Relaxed point defects in Ag2CuPS4 (I-4)

Each is one defect in a periodic cell, named by the atoms that it adds and removes. Nearby atoms may have rearranged, and its site needn't be the most stable one. Unless it was free, the lattice is the bulk crystal's, which may come from another functional.

P in place of one Cu atom (Ag12Cu5P7S24, charge +3, atomic moments summing to 0.7 μB), loosely relaxed in r2SCAN:
48
Lattice="-8.4672 2.8224 -5.0021 -2.8224 8.4672 5.0021 2.8224 8.4672 -5.0021" pbc="T T T"
Ag -5.877 8.558 -7.446
S -7.237 6.743 -6.303
S -4.293 10.251 -6.203
S -6.776 12.597 -6.061
Cu -5.808 5.682 -4.926
Ag -2.99 8.481 -4.917
P -5.586 11.487 -4.93
Ag -8.416 14.184 -4.919
Cu -5.728 16.941 -4.93
Ag -2.868 14.046 -4.844
S -1.04 9.719 -3.988
S 1.034 7.067 -3.898
S -6.68 10.02 -3.924
S -6.838 4.095 -3.704
S -4.6 7.115 -3.59
S -4.454 12.559 -3.592
S -6.836 15.537 -3.532
P -0.128 8.324 -2.777
Ag -2.799 5.462 -2.613
P -5.653 2.946 -2.51
Ag -8.313 5.84 -2.477
Ag -2.618 11.011 -2.541
Ag -8.445 11.279 -2.547
Ag -2.765 16.804 -2.458
P -5.489 8.386 -2.275
P -5.869 14.261 -2.291
S -1.458 7.35 -1.547
S -1.304 1.705 -1.403
S -9.946 9.535 -1.364
S -1.23 12.918 -1.431
S -4.393 3.97 -1.279
S -4.382 15.179 -1.256
S -4.306 9.612 -1.182
S -7.067 13.048 -1.19
S -6.897 7.455 -1.142
Ag -0.031 5.828 -0.167
Cu -2.79 13.945 -0.167
Cu -2.725 2.912 -0.103
Cu -2.718 8.467 -0.007
Ag -5.785 11.237 0.1
S -1.605 4.354 1.232
S -3.877 12.506 1.207
S -3.844 6.902 1.265
S -1.664 9.988 1.278
S -7.499 9.957 1.476
P -2.751 5.596 2.43
P -2.816 11.25 2.45
Ag -2.847 8.413 4.878

P in place of one Cu atom (Ag12Cu5P7S24, charge +1, atomic moments summing to 0.7 μB), loosely relaxed in r2SCAN:
48
Lattice="-8.4672 2.8224 -5.0021 -2.8224 8.4672 5.0021 2.8224 8.4672 -5.0021" pbc="T T T"
Ag -5.93 8.243 -7.786
Ag -5.673 13.855 -7.313
S -4.195 10.034 -6.814
S -7.27 6.746 -6.273
S -6.799 12.294 -5.656
Ag -2.976 8.65 -5.175
Cu -5.685 5.722 -4.996
Ag -2.857 14.087 -5.022
Ag -8.393 14.233 -4.783
P -5.342 11.349 -4.61
S -1.127 9.731 -3.897
S -6.713 4.141 -3.765
S 1.059 7.187 -3.847
S -4.587 7.295 -3.766
S -6.588 15.541 -3.667
S -6.819 9.895 -3.508
S -4.417 12.894 -3.337
P -5.636 2.753 -2.669
P -0.136 8.38 -2.672
Ag -3.026 5.563 -2.537
P -5.617 8.475 -2.454
P 0.046 14.02 -2.499
Ag -2.831 16.86 -2.544
Ag -2.651 11.055 -2.436
Ag -8.73 11.355 -2.42
P -5.675 14.287 -2.358
S -1.429 7.284 -1.475
S -1.357 1.72 -1.394
S -6.955 7.35 -1.388
S -4.457 3.841 -1.317
S -1.267 12.911 -1.333
S -7.016 13.132 -1.331
S -10.033 9.494 -1.243
S -4.359 9.558 -1.244
S -4.333 15.27 -1.168
Ag 0.003 0.084 -0.052
Cu -8.326 8.549 -0.059
Ag -5.594 11.48 -0.104
Cu -2.798 2.886 -0.049
Ag -0.047 5.787 0.012
Cu -2.786 8.398 -0.021
Cu -2.759 14.006 -0.035
S -1.775 10.042 1.237
S -7.214 10.07 1.166
S -3.865 6.837 1.301
S -3.922 12.634 1.329
S -1.629 4.258 1.36
P -2.875 11.294 2.485
